Relaxed structures from a DFT study of interstitial Li at the In core of the Lomer edge dislocation in InP (F-43m)

They can include metastable forms and reference structures, such as a clean host or a free molecule. Learned potentials proposed many of the starting structures, and made any amorphous part.

The defect in the perfect supercell (In288LiP288), relaxed in r2SCAN:
577
Lattice="21.7031 -20.4618 0 21.7031 20.4618 0 0 0 16.707" pbc="T T T"
P 21.702 -17.904 -0.001
In 24.114 -17.053 -0.001
P 16.879 -14.492 -0.001
P 24.111 -14.495 -0.001
In 19.29 -13.64 -0.001
In 26.521 -13.646 0.002
P 12.057 -11.083 -0.002
P 19.289 -11.083 -0.001
P 26.518 -11.087 0.001
In 14.468 -10.23 -0.002
In 21.699 -10.231 -0.001
In 28.923 -10.235 0.015
P 14.468 -7.673 -0.002
P 21.7 -7.674 0
In 16.879 -6.821 -0.001
In 24.108 -6.819 0.004
In 31.338 -6.814 0.023
P 16.879 -4.263 -0.001
P 24.112 -4.263 0.003
P 38.588 -4.259 0.004
In 4.824 -3.412 -0.002
In 19.29 -3.412 0.001
In 26.52 -3.407 0.006
In 33.759 -3.394 0.016
P 4.822 -0.854 -0.002
P 12.057 -0.853 -0.002
P 19.292 -0.854 0.001
P 26.525 -0.851 0.004
P 40.996 -0.85 0
P 33.761 -0.843 0.004
In 0.003 0.001 -0.001
In 7.234 -0.004 -0.001
In 21.703 -0.001 0.003
In 28.934 0.006 0.006
In 36.174 0.007 0.003
P 7.232 2.555 0
P 14.469 2.558 -0.001
P 21.704 2.556 0.003
P 28.937 2.561 0.002
P 36.172 2.562 0
In 9.644 3.402 0.001
In 16.883 3.403 0.003
In 24.116 3.41 0.003
In 31.348 3.414 0.001
In 38.584 3.414 0
P 9.644 5.963 0.004
P 16.885 5.962 0.006
P 24.117 5.967 0.002
P 31.349 5.97 0
In 12.056 6.803 0.01
In 19.298 6.816 0.003
In 26.528 6.821 0.001
In 33.76 6.823 -0.001
P 12.066 9.366 0.023
P 19.298 9.375 0.006
P 26.528 9.378 0
In 14.475 10.228 0.012
In 21.711 10.23 0.002
In 28.939 10.231 -0.001
P 14.482 12.786 0.022
P 21.703 12.788 -0.001
P 28.938 12.788 -0.002
In 16.896 13.648 0.01
In 19.299 17.056 0.001
In 20.497 -17.051 2.087
P 20.495 -14.494 2.087
P 27.728 -14.497 2.089
In 15.673 -13.64 2.087
In 22.905 -13.643 2.087
P 15.673 -11.083 2.087
P 22.905 -11.085 2.087
P 30.14 -11.089 2.093
In 10.851 -10.231 2.087
In 18.083 -10.23 2.087
In 25.313 -10.232 2.09
P 10.851 -7.674 2.087
P 18.084 -7.673 2.088
P 25.321 -7.675 2.088
P 32.56 -7.678 2.092
In 13.262 -6.821 2.087
In 20.494 -6.821 2.089
In 27.73 -6.819 2.093
In 34.969 -6.813 2.104
P 6.029 -4.264 2.087
P 13.262 -4.264 2.087
P 20.496 -4.264 2.089
P 27.732 -4.264 2.09
P 34.969 -4.259 2.094
In 8.44 -3.413 2.087
In 15.673 -3.412 2.087
In 22.905 -3.41 2.091
In 30.141 -3.41 2.092
In 37.383 -3.404 2.092
P 1.206 -0.853 2.087
P 8.439 -0.855 2.087
P 15.674 -0.853 2.087
P 22.908 -0.854 2.091
P 30.144 -0.854 2.09
P 37.379 -0.849 2.09
In 3.618 -0.002 2.087
In 10.851 -0.006 2.087
In 18.085 -0.004 2.089
In 25.318 0 2.092
In 32.553 0.007 2.093
In 39.792 0.004 2.089
P 3.616 2.556 2.087
P 10.851 2.554 2.089
P 18.087 2.554 2.09
P 25.32 2.557 2.091
P 32.554 2.561 2.09
P 39.789 2.559 2.088
In 6.026 3.405 2.088
In 13.263 3.401 2.09
In 20.499 3.407 2.091
In 27.731 3.411 2.091
In 34.965 3.414 2.088
P 13.266 5.961 2.094
P 20.5 5.965 2.091
P 27.732 5.968 2.09
P 34.965 5.97 2.087
In 8.435 6.813 2.092
In 15.677 6.814 2.092
In 22.912 6.819 2.09
In 30.143 6.822 2.088
P 15.68 9.374 2.095
P 22.912 9.376 2.09
P 30.143 9.378 2.088
In 10.844 10.225 2.102
In 18.093 10.229 2.092
In 25.324 10.23 2.088
P 18.093 12.787 2.094
P 25.32 12.788 2.086
In 20.506 13.643 2.09
In 27.733 13.64 2.087
P 20.5 16.199 2.089
In 22.913 17.052 2.087
P 21.702 -17.904 4.175
In 24.113 -17.053 4.175
P 16.879 -14.493 4.176
P 24.111 -14.495 4.175
In 19.289 -13.641 4.175
In 26.521 -13.645 4.177
P 12.057 -11.083 4.175
P 19.289 -11.084 4.176
P 26.521 -11.087 4.177
In 14.467 -10.231 4.175
In 21.698 -10.231 4.175
In 28.929 -10.235 4.179
P 14.467 -7.673 4.175
P 21.703 -7.674 4.176
P 28.938 -7.677 4.18
In 9.645 -6.822 4.175
In 16.878 -6.821 4.176
In 24.114 -6.821 4.177
In 31.344 -6.819 4.18
P 9.645 -4.265 4.175
P 16.878 -4.263 4.176
P 24.114 -4.264 4.178
P 31.351 -4.264 4.18
P 38.587 -4.261 4.178
In 4.825 -3.412 4.175
In 12.056 -3.414 4.175
In 19.289 -3.412 4.177
In 26.523 -3.41 4.179
In 33.76 -3.403 4.18
P 4.823 -0.854 4.175
P 12.057 -0.855 4.176
P 19.291 -0.854 4.178
P 26.526 -0.854 4.18
P 40.996 -0.851 4.176
P 33.761 -0.849 4.179
In 0.002 0.001 4.175
In 7.234 -0.004 4.176
In 14.468 -0.006 4.176
In 21.701 -0.001 4.179
In 28.936 -0.001 4.179
In 36.173 0.005 4.177
P 7.233 2.555 4.176
P 14.47 2.552 4.177
P 21.703 2.556 4.179
P 28.938 2.555 4.178
P 36.171 2.56 4.176
In 9.644 3.403 4.176
In 16.881 3.405 4.178
In 24.114 3.409 4.179
In 31.347 3.414 4.178
In 38.583 3.413 4.176
P 9.644 5.963 4.178
P 16.883 5.964 4.179
P 24.116 5.967 4.178
P 31.348 5.969 4.176
In 12.055 6.812 4.178
In 19.296 6.817 4.179
In 26.527 6.821 4.177
In 33.76 6.822 4.176
P 12.061 9.373 4.179
P 19.296 9.375 4.179
P 26.527 9.378 4.176
In 14.472 10.228 4.18
In 21.709 10.23 4.178
In 28.939 10.231 4.176
P 14.475 12.786 4.181
P 21.708 12.787 4.177
P 28.936 12.788 4.176
In 16.887 13.645 4.179
In 24.12 13.641 4.176
P 24.116 16.198 4.175
In 19.297 17.055 4.177
In 20.497 -17.051 6.263
P 20.495 -14.493 6.263
P 27.729 -14.497 6.264
In 15.674 -13.639 6.264
In 22.905 -13.642 6.263
P 15.673 -11.083 6.264
P 22.904 -11.084 6.263
P 30.14 -11.089 6.264
In 10.852 -10.231 6.263
In 18.084 -10.23 6.264
In 25.313 -10.232 6.263
P 10.851 -7.673 6.263
P 18.085 -7.673 6.264
P 25.321 -7.675 6.267
P 32.561 -7.678 6.269
In 13.262 -6.821 6.264
In 20.495 -6.821 6.263
In 27.729 -6.819 6.266
In 34.969 -6.813 6.258
P 6.029 -4.264 6.264
P 13.262 -4.264 6.264
P 20.497 -4.264 6.265
P 27.732 -4.264 6.269
P 34.97 -4.259 6.266
In 8.44 -3.413 6.264
In 15.673 -3.412 6.265
In 22.906 -3.41 6.266
In 30.14 -3.41 6.266
In 37.382 -3.403 6.263
P 1.206 -0.852 6.263
P 8.44 -0.855 6.264
P 15.674 -0.853 6.266
P 22.908 -0.854 6.267
P 30.144 -0.854 6.268
P 37.379 -0.849 6.265
In 3.618 -0.002 6.263
In 10.851 -0.006 6.264
In 18.085 -0.004 6.266
In 25.318 0 6.267
In 32.553 0.006 6.265
In 39.792 0.004 6.264
P 3.616 2.556 6.263
P 10.851 2.554 6.264
P 18.087 2.555 6.266
P 25.321 2.557 6.267
P 32.554 2.561 6.265
P 39.789 2.56 6.264
In 6.027 3.405 6.264
In 13.263 3.401 6.264
In 20.499 3.407 6.268
In 27.731 3.411 6.265
In 34.966 3.414 6.264
P 13.266 5.961 6.263
P 20.5 5.966 6.267
P 27.732 5.968 6.265
P 34.965 5.97 6.264
In 8.435 6.812 6.263
In 15.678 6.814 6.266
In 22.912 6.819 6.267
In 30.143 6.822 6.265
P 15.68 9.375 6.266
P 22.913 9.377 6.265
P 30.143 9.379 6.264
In 10.844 10.225 6.256
In 18.094 10.229 6.265
In 25.324 10.231 6.265
P 18.094 12.787 6.263
P 25.32 12.788 6.266
In 20.507 13.643 6.264
In 27.733 13.64 6.265
P 20.501 16.199 6.264
In 22.913 17.053 6.263
In 28.923 -10.236 8.342
In 31.337 -6.811 8.337
In 33.76 -3.395 8.344
In 12.056 6.802 8.347
P 12.066 9.364 8.335
In 14.475 10.226 8.35
P 14.486 12.784 8.335
In 16.898 13.649 8.347
P 21.702 -17.903 8.352
In 24.114 -17.053 8.351
P 16.88 -14.492 8.352
P 24.111 -14.495 8.352
In 19.291 -13.64 8.352
In 26.521 -13.646 8.351
P 12.057 -11.082 8.352
P 19.29 -11.082 8.352
P 26.518 -11.086 8.352
In 14.468 -10.23 8.352
In 21.7 -10.23 8.352
P 14.468 -7.673 8.352
P 21.701 -7.673 8.352
P 28.937 -7.678 8.361
In 9.647 -6.821 8.352
In 16.879 -6.82 8.352
In 24.109 -6.819 8.352
P 9.646 -4.263 8.352
P 16.88 -4.263 8.353
P 24.113 -4.263 8.355
P 31.352 -4.26 8.362
P 38.589 -4.259 8.351
In 4.825 -3.411 8.352
In 12.057 -3.412 8.352
In 19.291 -3.411 8.353
In 26.52 -3.406 8.353
P 4.823 -0.853 8.352
P 12.057 -0.853 8.353
P 19.292 -0.853 8.354
P 26.525 -0.851 8.355
P 33.761 -0.844 8.354
P 40.996 -0.849 8.353
In 0.003 0.002 8.352
In 7.234 -0.004 8.352
In 14.468 -0.002 8.354
In 21.703 -0.001 8.355
In 28.934 0.005 8.352
In 36.174 0.007 8.352
P 7.233 2.555 8.352
P 14.469 2.558 8.355
P 21.705 2.557 8.356
P 28.938 2.56 8.354
P 36.172 2.562 8.353
In 9.644 3.401 8.351
In 16.883 3.403 8.354
In 24.116 3.41 8.356
In 31.348 3.414 8.354
In 38.584 3.414 8.352
P 9.644 5.962 8.352
P 16.885 5.963 8.351
P 24.117 5.967 8.355
P 31.349 5.97 8.353
In 19.298 6.817 8.355
In 26.528 6.821 8.354
In 33.76 6.823 8.352
P 19.299 9.376 8.351
P 26.528 9.378 8.353
In 21.712 10.231 8.353
In 28.94 10.231 8.353
P 21.703 12.788 8.356
P 28.938 12.789 8.353
In 24.117 13.642 8.354
P 24.115 16.199 8.352
In 19.3 17.057 8.351
In 20.498 -17.049 10.44
P 20.496 -14.492 10.44
P 27.725 -14.499 10.441
In 15.675 -13.638 10.441
In 22.907 -13.641 10.44
P 15.674 -11.082 10.44
P 22.906 -11.083 10.441
P 30.118 -11.096 10.438
In 10.853 -10.229 10.44
In 18.085 -10.229 10.441
In 25.314 -10.231 10.441
P 10.852 -7.672 10.44
P 18.085 -7.672 10.441
P 25.314 -7.674 10.442
In 13.263 -6.82 10.44
In 20.495 -6.82 10.441
In 27.716 -6.813 10.437
In 35.001 -6.768 10.384
P 6.03 -4.262 10.441
P 13.264 -4.262 10.441
P 20.497 -4.263 10.442
P 27.728 -4.259 10.444
P 34.971 -4.232 10.441
In 8.442 -3.411 10.441
In 15.675 -3.411 10.441
In 22.906 -3.409 10.443
In 30.131 -3.395 10.439
In 37.394 -3.395 10.437
P 1.206 -0.852 10.44
P 8.441 -0.852 10.441
P 15.675 -0.852 10.442
P 22.909 -0.852 10.444
P 30.142 -0.844 10.442
P 37.38 -0.844 10.442
In 3.618 -0.002 10.44
In 10.852 -0.003 10.441
In 18.087 -0.003 10.443
In 25.319 0.002 10.444
In 32.554 0.008 10.442
In 39.794 0.007 10.441
P 3.615 2.556 10.44
P 10.852 2.557 10.441
P 18.089 2.556 10.443
P 25.321 2.559 10.444
P 32.555 2.562 10.442
P 39.79 2.562 10.441
In 6.026 3.404 10.44
In 13.263 3.406 10.444
In 20.5 3.408 10.444
In 27.732 3.413 10.443
In 34.967 3.415 10.441
P 13.266 5.972 10.441
P 20.502 5.966 10.443
P 27.733 5.969 10.442
P 34.966 5.971 10.44
In 8.432 6.803 10.437
In 15.686 6.804 10.441
In 22.914 6.82 10.443
In 30.144 6.823 10.441
P 15.694 9.366 10.427
P 22.913 9.378 10.442
P 30.144 9.379 10.441
In 10.814 10.184 10.384
In 18.107 10.228 10.441
In 25.325 10.232 10.442
P 18.083 12.786 10.443
P 25.322 12.789 10.441
In 20.501 13.643 10.444
In 27.734 13.642 10.441
P 20.498 16.2 10.441
In 22.913 17.052 10.441
P 32.564 -7.677 10.461
P 21.702 -17.904 12.529
In 24.113 -17.053 12.529
P 16.88 -14.491 12.529
P 24.112 -14.495 12.529
In 19.291 -13.639 12.529
In 26.521 -13.645 12.53
P 12.058 -11.082 12.529
P 19.29 -11.082 12.529
P 26.52 -11.085 12.53
In 14.469 -10.229 12.529
In 21.7 -10.23 12.529
In 28.927 -10.235 12.533
Li 33.766 -8.528 12.54
P 14.469 -7.672 12.529
P 21.701 -7.673 12.53
P 28.909 -7.677 12.533
In 9.647 -6.82 12.529
In 16.879 -6.82 12.529
In 24.109 -6.818 12.531
In 31.278 -6.769 12.536
P 9.647 -4.262 12.529
P 16.88 -4.262 12.53
P 24.112 -4.262 12.532
P 38.58 -4.26 12.532
P 31.343 -4.234 12.534
In 4.826 -3.41 12.529
In 12.058 -3.411 12.529
In 19.291 -3.41 12.53
In 26.519 -3.405 12.533
In 33.761 -3.397 12.534
P 4.824 -0.852 12.529
P 12.058 -0.852 12.529
P 19.293 -0.853 12.531
P 40.994 -0.852 12.53
P 26.525 -0.85 12.533
P 33.761 -0.845 12.531
In 0.002 0 12.529
In 7.236 -0.001 12.529
In 14.469 -0.002 12.53
In 21.703 0 12.533
In 28.934 0.006 12.532
In 36.175 0.008 12.531
P 7.235 2.559 12.53
P 14.47 2.558 12.531
P 21.705 2.558 12.533
P 28.938 2.561 12.532
P 36.172 2.563 12.53
In 9.647 3.405 12.53
In 16.884 3.403 12.532
In 24.116 3.411 12.533
In 31.349 3.415 12.531
In 38.585 3.415 12.529
P 9.642 5.971 12.531
P 16.887 5.964 12.533
P 24.117 5.968 12.532
P 31.35 5.971 12.53
In 12.056 6.796 12.531
In 19.301 6.816 12.532
In 26.529 6.822 12.531
In 33.761 6.824 12.529
P 12.059 9.396 12.53
P 19.3 9.375 12.532
P 26.529 9.379 12.53
In 14.539 10.182 12.533
In 21.713 10.231 12.531
In 28.94 10.232 12.53
P 14.453 12.784 12.532
P 21.705 12.789 12.53
P 28.939 12.789 12.529
In 24.119 13.643 12.529
In 16.901 13.65 12.534
P 24.117 16.2 12.529
In 19.298 17.053 12.53
In 20.499 -17.049 14.617
P 20.496 -14.492 14.617
P 27.725 -14.499 14.619
In 15.674 -13.639 14.617
In 22.907 -13.641 14.617
P 15.674 -11.082 14.617
P 22.906 -11.084 14.617
P 30.118 -11.096 14.626
In 10.852 -10.23 14.617
In 18.084 -10.23 14.617
In 25.314 -10.231 14.62
P 10.852 -7.673 14.617
P 18.085 -7.672 14.618
P 25.312 -7.674 14.621
P 32.563 -7.678 14.609
In 13.263 -6.821 14.617
In 20.495 -6.82 14.618
In 27.715 -6.813 14.629
P 6.03 -4.263 14.617
P 13.263 -4.263 14.617
P 20.496 -4.263 14.619
P 27.727 -4.259 14.622
P 34.971 -4.231 14.627
In 8.441 -3.411 14.617
In 15.674 -3.411 14.618
In 22.906 -3.409 14.621
In 30.131 -3.395 14.63
In 37.392 -3.393 14.626
P 1.205 -0.853 14.617
P 8.441 -0.852 14.617
P 15.675 -0.852 14.618
P 22.909 -0.852 14.621
P 30.142 -0.843 14.623
P 37.381 -0.842 14.62
In 3.618 -0.002 14.617
In 10.852 -0.003 14.617
In 18.087 -0.003 14.62
In 25.319 0.002 14.622
In 32.554 0.007 14.621
In 39.795 0.007 14.619
P 3.615 2.556 14.617
P 10.852 2.558 14.619
P 18.088 2.556 14.621
P 25.321 2.558 14.621
P 32.555 2.562 14.619
P 39.79 2.562 14.618
In 6.026 3.404 14.619
In 13.263 3.407 14.618
In 20.5 3.408 14.621
In 27.732 3.413 14.62
In 34.967 3.415 14.618
P 13.266 5.973 14.622
P 20.502 5.966 14.622
P 27.733 5.969 14.619
P 34.966 5.971 14.617
In 8.431 6.802 14.625
In 15.685 6.804 14.624
In 22.914 6.82 14.621
In 30.144 6.823 14.618
P 15.692 9.367 14.641
P 22.913 9.378 14.62
P 30.144 9.379 14.618
In 18.105 10.227 14.623
In 25.325 10.231 14.619
P 18.083 12.785 14.623
P 25.322 12.789 14.617
In 20.502 13.643 14.617
In 27.734 13.642 14.617
P 20.498 16.199 14.619
In 22.912 17.052 14.617
In 35 -6.766 14.679
In 10.817 10.18 14.677
P 28.937 -7.677 16.705
In 9.646 -6.821 16.705
P 9.646 -4.263 16.705
P 31.353 -4.262 16.705
In 12.057 -3.412 16.705
In 14.468 -0.002 16.705
In 24.117 13.641 16.705
P 24.115 16.198 16.705
